Relaxed surfaces of RaBaO4 (C2/m)

Miller indices refer to the conventional cell with roughly a = 7.9 Å, b = 3.9 Å, c = 7.7 Å, beta = 119.3°. A slab's termination, or an adsorbate's site, needn't be the most stable one. Unless it was free, the lattice is the bulk crystal's, which may come from another functional.

A (100) slab (5 Ba, 20 O and 5 Ra atoms), relaxed in r2SCAN+rVV10:
30
Lattice="3.8577 0 0 0 7.7225 0 0 0 31.1963" pbc="T T F"
O 0 3.939 7.981
O 0 7.666 7.985
Ra 1.929 1.932 8.717
Ba 1.929 5.809 8.777
O 0 3.911 9.473
O 0 7.694 9.478
O 1.929 1.89 11.41
O 1.929 5.86 11.42
Ba 0 0.014 12.156
Ra 0 3.868 12.157
O 1.929 1.884 12.893
O 1.929 5.856 12.9
O 0 0.072 14.852
O 0 3.82 14.862
Ba 1.929 1.945 15.598
Ra 1.929 5.806 15.598
O 0 0.069 16.334
O 0 3.817 16.344
O 1.929 2.005 18.303
O 1.929 5.755 18.296
Ra 0 0.021 19.039
Ba 0 3.875 19.04
O 1.929 2 19.786
O 1.929 5.752 19.776
O 0 3.918 21.718
O 0 7.701 21.724
Ba 1.929 5.802 22.419
Ra 1.929 1.957 22.479
O 0 3.945 23.211
O 0 7.673 23.215

A (100) slab (7 Ba, 28 O and 7 Ra atoms), relaxed in r2SCAN+rVV10 with the first 10 atoms held:
42
Lattice="3.8577 0 0 0 7.7225 0 0 0 38.0861" pbc="T T F"
O 0 0.07 16.337
O 0 3.819 16.346
O 1.929 2.005 18.295
O 1.929 5.754 18.304
Ra 0 0.019 19.043
Ba 0 3.88 19.043
O 1.929 2.005 19.782
O 1.929 5.754 19.791
O 0 3.941 21.74
O 0 7.69 21.749
O 0 3.941 7.984
O 0 7.667 7.989
Ra 1.929 1.935 8.718
Ba 1.929 5.811 8.782
O 0 3.911 9.475
O 0 7.697 9.482
O 1.929 1.89 11.413
O 1.929 5.86 11.423
Ba 0 0.016 12.158
Ra 0 3.869 12.16
O 1.929 1.886 12.895
O 1.929 5.858 12.903
O 0 0.072 14.855
O 0 3.823 14.864
Ba 1.929 1.946 15.6
Ra 1.929 5.807 15.602
Ra 1.929 1.953 22.484
Ba 1.929 5.814 22.486
O 0 3.937 23.222
O 0 7.687 23.232
O 1.929 1.902 25.184
O 1.929 5.873 25.191
Ba 0 0.021 25.928
Ra 0 3.89 25.926
O 1.929 1.899 26.663
O 1.929 5.869 26.674
O 0 0.063 28.604
O 0 3.848 28.611
Ba 1.929 1.948 29.304
Ra 1.929 5.825 29.368
O 0 0.092 30.097
O 0 3.819 30.102
